Relaxed structures: amorphous W67N33

A learned potential made each cell by melting and quenching, and DFT then relaxed it at 0 K.

A cell of the glass, with its volume free (N32W65), relaxed in r2SCAN:
97
Lattice="10.9058 0 0 0 10.9058 0 0 0 10.9058" pbc="T T T"
W 3.61 4.967 0.296
W 6.467 5.637 0.439
N 1.411 8.787 0.44
W 6.235 8.475 0.549
W 3.439 8.967 0.466
W 6.666 0.679 0.639
W 3.835 0.959 0.675
N 0.469 2.264 0.681
W 9.751 0.938 0.845
N 7.722 9.83 1.081
W 7.977 3.059 1.236
N 5.135 10.239 1.318
W 2.277 2.813 1.503
W 5.324 3.068 1.665
N 9.321 7.513 1.819
N 0.113 10.66 1.837
N 0.367 4.496 1.912
W 9.335 5.201 1.904
W 1.614 5.936 2.061
W 4.603 6.757 2.126
N 2.639 0.761 2.387
N 3.528 8.477 2.364
W 1.537 9.571 2.35
W 9.325 9.673 2.395
W 10.57 2.694 2.617
W 7.431 7.255 2.68
W 6.533 9.744 2.799
N 1.072 7.656 2.875
W 6.542 4.783 3.125
W 4.561 0.569 3.196
W 7.846 1.219 3.33
W 3.709 4.613 3.386
W 10.119 7.383 3.741
N 9.543 0.145 3.83
N 8.644 5.744 3.803
W 2.158 2.079 4.08
W 4.296 8.752 4.237
W 8.647 3.619 4.275
N 3.691 6.645 4.329
N 6.359 8.392 4.315
W 5.551 2.441 4.595
N 2.25 3.991 4.626
W 1.744 7.627 4.822
N 0.406 6.128 4.91
W 10.404 1.468 5.064
N 1.381 0.534 5.157
W 8.975 9.832 5.277
W 6.198 10.52 5.324
N 8.998 7.809 5.556
W 3.445 0.093 5.677
W 9.457 5.736 5.848
N 2.988 8.957 5.868
W 0.863 4.451 6.007
W 4.385 5.93 6.023
W 0.757 9.726 6.035
W 6.986 7.662 6.149
W 7.738 1.626 6.239
W 3.642 3.4 6.171
N 8.169 4.007 6.292
N 6.201 5.775 6.563
W 1.387 1.612 7.024
W 6.202 3.732 6.982
W 9.798 3.223 7.251
W 4.646 8.777 7.302
W 5.125 1.086 7.445
N 2.035 3.473 7.491
W 9.457 8.12 7.598
W 7.349 10.111 7.59
W 9.83 0.189 7.744
N 3.656 6.915 7.666
W 7.867 5.57 7.835
W 1.839 8.064 7.815
N 4.573 2.953 8.071
W 2.458 5.317 8.227
W 2.735 10.492 8.322
W 10.835 5.979 8.493
N 10.587 3.949 9.001
W 7.012 7.848 9.017
N 1.719 1.15 9.068
W 7.721 1.686 9.159
W 2.879 2.76 9.366
W 0.006 1.975 9.506
W 5.431 10.28 9.459
W 4.402 7.167 9.628
W 5.883 3.44 9.672
W 0.185 8.914 9.693
N 5.173 5.328 9.753
N 7.776 6.144 9.798
N 10.319 10.836 9.771
W 8.886 4.466 9.999
W 8.456 9.808 10.065
N 3.527 10.519 10.151
N 9.04 2.419 10.465
W 1.768 6.883 10.526
W 0.814 4.321 10.684
W 9.283 7.175 10.693
N 4.235 2.88 10.833

A cell of the glass, with its volume free (N34W69), relaxed in r2SCAN:
103
Lattice="11.15 0 0 0 11.15 0 0 0 11.15" pbc="T T T"
W 1.032 7.552 0.026
W 8.441 4.985 0.115
N 0.77 9.649 0.07
W 3.729 11.092 0.218
W 8.458 8.014 0.256
N 10.981 1.819 0.526
W 3.627 7.843 0.547
W 8.217 11.115 0.507
W 6.051 9.578 0.554
W 3.058 5.247 0.701
N 4.716 3.955 0.776
N 9.517 9.56 0.897
W 5.817 5.765 1.035
N 2.063 3.375 1.054
W 9.31 2.708 1.349
W 6.444 2.951 1.29
W 10.687 5.88 1.387
N 6.672 7.677 1.419
N 4.045 9.631 1.665
W 1.936 9.698 1.795
W 2.632 1.552 1.959
N 4.007 6.639 2.192
N 6.914 10.453 2.242
W 0.195 0.837 2.338
W 5.581 0.86 2.41
W 10.457 8.374 2.358
W 8.242 6.787 2.625
W 1.97 6.875 2.741
W 1.033 3.636 2.799
W 8.496 0.424 3.064
N 0.618 5.545 3.15
N 0.319 10.062 3.063
W 7.787 4.218 3.21
N 3.865 1.283 3.432
W 5.737 6.949 3.411
N 6.166 2.941 3.565
W 3.72 10.286 3.773
N 5.059 8.798 3.863
W 9.875 2.554 3.99
W 10.149 5.503 4.22
N 7.45 7.917 4.232
N 8.957 10.06 4.308
W 6.684 9.956 4.399
W 1.336 8.846 4.51
W 2.036 1.634 4.594
N 1.945 3.611 4.576
N 2.323 6.861 4.734
W 7.247 1.734 4.785
N 5.351 5.815 4.994
W 9.405 8.113 4.956
W 10.718 10.993 4.993
W 3.891 7.984 5.286
N 0.138 1.76 5.449
N 3.236 0.279 5.516
W 7.476 6.291 5.545
W 5.935 3.914 5.683
W 0.404 3.801 5.849
W 5.12 0.111 6.13
W 8.52 3.852 6.084
N 0.974 10.154 6.196
N 5.703 1.977 6.274
W 8.579 10.546 6.398
W 1.546 6.477 6.493
W 9.964 6.109 6.832
W 2.847 9.817 6.779
W 9.955 1.811 6.995
W 6.266 8.811 6.962
N 2.554 2.383 7.052
W 5.316 6.254 7.094
W 0.112 8.575 7.299
N 0.529 4.968 7.511
W 7.282 1.373 7.563
N 3.164 5.491 7.551
N 5.735 4.401 7.832
N 6.028 10.776 7.847
W 3.74 3.631 7.916
N 8.3 3.159 7.99
W 8.632 8.162 8.023
W 0.353 11.137 7.97
W 3.421 7.553 8.188
W 1.141 2.457 8.524
W 7.657 5.224 8.487
W 3.14 0.848 8.638
W 10.114 4.095 8.633
N 4.745 2.176 8.994
W 1.773 5.217 9.171
W 6.373 7.537 9.209
N 0.427 8.058 9.242
W 4.715 9.854 9.156
W 7.524 10.33 9.21
W 1.985 9.518 9.495
W 10.066 6.615 9.759
W 10.024 1.252 9.924
W 7.934 2.607 9.979
W 5.591 3.954 9.975
W 10.308 9.631 9.987
N 6.664 5.767 10.313
N 2.723 6.575 10.289
W 5.769 1.157 10.411
N 5.064 8.26 10.455
W 3.212 2.803 10.584
W 1.255 0.562 10.739
W 0.339 3.72 11.024

A cell of the glass, with its volume free (N32W65), relaxed in r2SCAN:
97
Lattice="10.9645 0 0 0 10.9645 0 0 0 10.9645" pbc="T T T"
W 5.762 4.289 0.023
W 1.148 8.188 0.067
W 2.844 4.114 0.232
W 0.103 5.287 0.507
W 9.368 1.064 0.591
N 4.043 0.034 0.652
W 4.311 1.926 0.743
N 1.02 3.474 0.821
W 3.798 9.058 0.903
N 4.34 5.695 1.034
N 7.403 4.919 1.201
W 8.609 6.639 1.182
N 1.844 9.908 1.284
W 10.518 9.778 1.446
N 8.485 10.277 1.549
N 6.113 1.347 1.663
W 2.431 6.347 1.712
W 10.441 2.864 1.998
W 7.43 2.874 2.089
N 3.455 2.958 2.135
N 7.192 7.433 2.352
N 0.675 5.58 2.474
W 1.076 0.511 2.584
W 10.862 7.405 2.564
N 5.146 9.285 2.646
W 4.651 4.5 2.657
W 6.25 10.916 2.98
N 1.064 2.417 3.126
W 8.583 8.815 3.058
W 2.065 9.022 3.121
W 8.94 0.714 3.247
W 7.175 5.473 3.235
W 9.788 4.921 3.308
N 6.192 3.635 3.417
N 2.91 5.401 3.543
W 2.55 3.38 3.978
W 6.066 7.977 3.97
N 5.36 6.023 4.215
N 7.321 0.837 4.491
N 1.327 7.616 4.457
W 4.239 9.78 4.536
W 3.5 7.055 4.57
W 10.847 10.524 4.649
N 8.269 4.933 4.699
W 1.018 5.521 4.707
N 3.868 2.096 4.754
W 0.022 2.409 4.846
N 8.106 7.788 4.98
W 2.503 0.596 5.08
W 10.238 8.02 5.13
W 7.571 9.81 5.296
W 5.437 1.079 5.387
W 8.539 1.482 6.014
W 9.423 4.176 5.986
W 1.979 8.875 6.056
N 10.537 0.902 6.235
W 5.383 5.829 6.192
W 4.046 3.353 6.323
N 6.71 1.617 6.864
W 1.605 3.876 6.865
W 5.152 8.662 6.873
W 10.888 6.108 7
W 8.366 7.742 7.045
W 3.023 6.58 7.186
W 9.577 10.255 7.17
N 5.763 4.166 7.328
N 6.481 7.07 7.309
W 3.794 0.09 7.407
W 1.123 0.568 7.621
N 8.908 2.987 7.558
N 8.97 5.607 7.769
W 6.851 10.722 7.791
W 0.283 8.305 8.129
N 0.969 2.522 8.264
W 5.618 2.317 8.381
N 4.321 7.803 8.568
W 10.345 4.037 8.705
W 7.569 4.281 8.71
W 4.226 4.71 8.7
W 2.739 9.027 8.88
W 8.762 1.54 9.015
N 8.622 10.396 8.951
W 2.958 2.368 9.054
W 1.545 5.97 9.341
W 6.516 7.688 9.296
W 9.485 6.707 9.47
N 5.975 5.766 9.594
W 10.628 10.283 9.677
W 4.988 10.714 9.77
W 0.483 2.261 10.291
W 3.946 6.776 10.316
W 2.253 0.09 10.485
N 8.144 7.782 10.538
W 7.633 10.044 10.588
W 6.814 1.791 10.661
N 5.784 9.076 10.657
W 8.764 3.943 10.954

A cell of the glass, with its volume free (N34W69), relaxed in r2SCAN:
103
Lattice="11.1018 0 0 0 11.1018 0 0 0 11.1018" pbc="T T T"
W 6.069 8.927 0.041
N 0.34 3.112 0.513
W 6.883 2.422 0.572
W 1.484 7.89 0.567
W 4.846 0.609 0.772
W 2.106 10.969 0.772
W 2.48 2.772 0.911
W 7.774 10.945 0.906
N 0.137 0.594 1.114
W 0.825 5.173 1.119
W 9.744 2.058 1.215
W 8.328 8.28 1.28
W 8.984 5.313 1.384
W 3.534 5.693 1.397
W 3.817 8.746 1.585
N 0.021 9.203 1.769
N 7.886 1.593 2.118
W 6.15 6.914 2.315
W 4.686 3.178 2.447
W 10.578 7.32 2.425
N 5.263 5.113 2.509
N 9.323 3.723 2.578
W 10.018 10.784 2.583
N 8.231 9.773 2.659
W 6.157 9.627 2.863
W 1.128 1.273 2.972
W 3.73 0.161 3.073
W 7.188 4.279 3.138
W 1.508 9.457 3.136
W 2.052 3.913 3.328
W 6.358 1.212 3.364
W 1.997 6.712 3.395
W 10.718 4.858 3.755
W 8.299 6.601 3.893
N 4.484 1.905 4.026
W 9.401 2.369 4.011
W 3.916 8.444 4.188
W 4.242 5.491 4.27
N 9.743 7.99 4.283
N 9.002 0.405 4.415
W 8.502 9.547 4.776
N 0.751 9.457 5.066
W 10.877 0.041 5.245
W 2.929 1.326 5.247
W 0.372 7.507 5.237
W 0.61 2.613 5.292
W 5.557 3.219 5.29
W 6.064 7.401 5.259
W 7.573 1.272 5.644
N 10.619 5.563 5.618
W 5.592 10.079 5.559
W 8.575 4.276 5.789
N 8.008 6.286 5.825
N 3.802 4.436 5.884
W 2.451 9.962 5.95
W 1.623 5.164 6.017
N 7.211 8.779 6.224
W 3.167 7.405 6.538
N 9.582 9.913 6.461
N 7.24 3.021 6.611
W 5.2 5.552 6.986
N 1.155 6.924 7.113
W 3.17 3.093 7.234
N 6.084 0.488 7.27
W 7.696 10.347 7.38
W 1.337 1.028 7.543
W 10.394 6.153 7.593
W 7.596 7.192 7.605
W 4.094 11.041 7.727
W 5.636 2.428 7.814
N 3.085 9.151 7.829
W 0.252 3.482 7.934
N 9.458 4.308 7.903
N 2.018 4.541 8.023
N 6.852 5.443 8.105
W 10.277 10.656 8.128
N 4.149 6.612 8.233
W 5.259 8.473 8.222
N 10.528 1.552 8.423
N 9.36 7.512 8.635
W 7.663 3.886 9.021
N 4.087 3.045 9.056
W 1.491 9.89 9.147
N 7.07 2.016 9.408
W 6.202 0.155 9.549
W 1.347 5.664 9.545
N 6.702 7.703 9.561
W 8.279 9.144 9.638
W 8.874 1.154 9.747
W 3.23 1.351 9.711
N 0.423 8.439 9.998
W 3.607 7.068 10.063
W 0.469 1.508 10.23
W 3.803 9.687 10.161
W 10.232 4.1 10.285
N 8.693 5.425 10.42
W 10.128 7.022 10.516
W 4.586 3.83 10.738
N 6.574 4.16 10.71
N 4.86 5.831 10.807
N 2.481 4.554 10.927
W 6.872 6.201 10.874
W 10.489 10.015 10.986

A cell of the glass, with its volume free (N32W65), relaxed in r2SCAN:
97
Lattice="10.8867 0 0 0 10.8867 0 0 0 10.8867" pbc="T T T"
N 2.645 8.914 0.226
W 2.098 4.989 0.347
N 4.617 5.757 0.309
N 6.712 8.84 0.268
W 9.437 0.165 0.382
W 0.335 2.268 0.401
W 8.192 2.949 0.788
N 0.247 4.393 0.804
N 7.696 6.409 0.753
W 3.206 2.432 0.941
W 9.758 5.898 1.15
W 3.537 7.264 1.188
N 6.366 3.97 1.337
N 3.476 0.38 1.62
W 7.12 10.516 1.56
N 9.73 1.793 1.678
W 10.059 8.867 1.904
N 9.002 4.272 2.116
W 6.945 7.809 2.242
W 2.109 9.641 2.214
W 5.995 2.183 2.306
W 1.01 3.582 2.619
W 4.855 10.231 2.597
W 0.278 0.548 2.683
N 4.13 2.942 2.718
W 3.19 4.768 2.722
W 0.95 6.77 2.702
W 7.243 5.018 2.785
W 8.381 1.558 3.139
N 3.002 6.758 3.16
W 2.903 1.36 3.448
W 4.652 7.857 3.703
W 9.091 7.292 3.843
N 0.97 2.076 4.001
W 9.785 4.593 3.988
W 8.598 10.059 4.031
W 0.503 9.137 4.402
W 4.635 3.465 4.622
N 5.093 9.579 4.629
W 5.941 0.534 4.751
W 7.296 3.327 4.819
W 6.032 6.045 4.951
W 3.024 9.748 5.115
N 7.846 1.23 5.172
W 1.72 3.799 5.187
W 2.975 6.152 5.158
N 1.869 7.93 5.374
N 10.104 10.37 5.371
W 0.855 0.862 5.532
W 6.823 8.589 5.475
W 0.299 6.479 5.622
N 8.835 3.975 5.769
W 3.556 1.573 6.011
W 8.488 5.994 6.036
N 5.876 4.242 6.092
W 9.591 8.631 6.372
N 10.346 1.743 6.745
N 5.173 0.425 6.774
W 10.446 3.999 6.808
W 8.87 0.402 6.928
W 4.636 7.278 6.966
N 3.476 9.03 7.043
W 3.997 4.159 7.168
W 1.428 8.355 7.293
W 6.294 5.372 7.808
W 2.785 10.761 7.763
N 3.544 2.231 7.925
W 1.64 5.325 7.854
W 5.413 9.637 7.942
N 7.419 1.121 8.029
N 8.215 6.144 8.016
W 7.627 8.101 7.996
N 0.89 3.367 8.236
W 5.547 1.706 8.431
N 5.829 3.577 8.578
N 8.962 3.791 8.55
N 1.097 10.194 8.635
W 0.385 1.355 8.658
W 10.224 6.859 8.677
N 1.536 7.174 8.918
W 10.029 9.599 8.861
N 4.617 7.967 9.087
W 8.856 1.981 9.227
W 3.706 6.116 9.282
N 4.134 10.849 9.265
W 2.575 3.161 9.363
W 7.334 10.503 9.615
W 10.592 4.198 9.742
W 8.138 5.301 9.854
N 1.928 1.385 10.355
W 6.038 6.99 10.394
W 5.294 3.981 10.518
W 4.694 9.304 10.592
W 8.643 8.183 10.703
W 5.199 0.988 10.849
W 1.043 10.415 10.805
W 0.901 7.709 10.873

A cell of the glass, with its volume free (N34W69), relaxed in r2SCAN:
103
Lattice="11.0878 0 0 0 11.0878 0 0 0 11.0878" pbc="T T T"
W 10.644 4.531 0.158
W 10.408 1.583 0.322
W 2.85 4.176 0.296
W 2.808 0.397 0.401
W 7.696 0.807 0.658
W 9.642 8.78 0.924
W 8.024 4.008 1.017
N 3.081 2.291 1.109
W 4.796 8.886 1.159
W 5.124 1.344 1.415
W 4.183 6.183 1.51
N 2.84 9.725 1.498
N 8.073 9.938 1.537
W 0.714 10.024 1.591
W 6.945 6.781 1.663
W 1.11 2.862 1.896
N 0.463 7.794 1.949
W 1.391 5.579 2.004
N 0.227 0.839 2.085
W 9.745 6.426 2.088
N 6.355 8.53 2.499
W 9.396 0.107 2.613
N 5.512 2.899 2.552
W 2.538 8.017 2.561
W 6.383 10.603 2.791
W 7.57 2.202 2.927
W 9.858 3.828 2.882
W 3.518 3.49 2.968
W 5.867 4.752 3.215
W 3.683 10.571 3.164
W 8.299 8.737 3.354
N 9.401 1.858 3.723
N 1.911 2.624 3.812
N 9.633 7.256 3.963
W 5.178 7.886 3.966
W 0.621 7.138 4.131
W 0.265 1.465 4.193
W 7.982 5.974 4.246
N 1.791 11.041 4.161
W 5.356 1.672 4.299
W 3.312 5.884 4.405
W 1.007 4.459 4.451
N 8.958 4.318 4.717
W 3.019 1.01 5.344
W 2.698 8.645 5.253
N 8.756 9.183 5.345
W 7.535 10.919 5.328
W 7.292 3.389 5.53
W 5.073 10.126 5.463
N 11.036 2.959 5.642
N 0.005 5.835 5.581
W 5.807 5.642 5.74
N 0.583 8.687 5.683
W 4.264 3.572 5.824
N 2.453 4.519 5.974
W 7.077 8.132 5.98
W 9.779 7.362 6.148
W 0.761 10.779 6.096
W 9.645 1.651 6.425
N 7.62 1.531 6.533
W 9.88 4.471 6.568
W 1.448 2.645 6.899
W 4.358 7.495 7.1
W 5.644 1.375 7.173
W 9.289 9.907 7.183
N 2.165 0.819 7.258
N 2.679 8.609 7.448
N 8.052 4.202 7.539
N 4.55 5.454 7.458
W 3.453 10.468 7.646
N 4.313 2.837 7.681
N 0.609 4.342 7.835
W 2.528 5.377 7.821
W 0.647 8.334 7.809
W 7.921 6.202 7.866
N 6.334 7.633 7.861
W 6.206 9.698 7.947
W 6.043 4.092 8.022
N 0.07 10.239 8.036
W 7.831 0.684 8.465
W 10.64 0.982 8.722
W 10.725 5.817 8.849
N 8.118 9.726 8.905
N 1.528 6.775 8.96
W 9.006 3.375 9.138
N 2.865 4.354 9.407
W 9.503 8.236 9.402
N 6.593 5.673 9.467
W 2.916 8.252 9.523
W 4.096 2.561 9.591
W 1.054 3.15 9.586
N 2.821 10.251 9.715
W 5.709 7.453 9.884
N 8.983 1.409 9.983
W 4.85 10.976 9.955
W 6.632 2.425 10.053
W 0.747 10.144 10.199
N 1.069 1.188 10.292
W 8.489 6.212 10.583
W 7.258 9.339 10.676
W 0.577 7.247 10.896
N 3.962 7.356 10.901
W 5.795 4.672 10.953
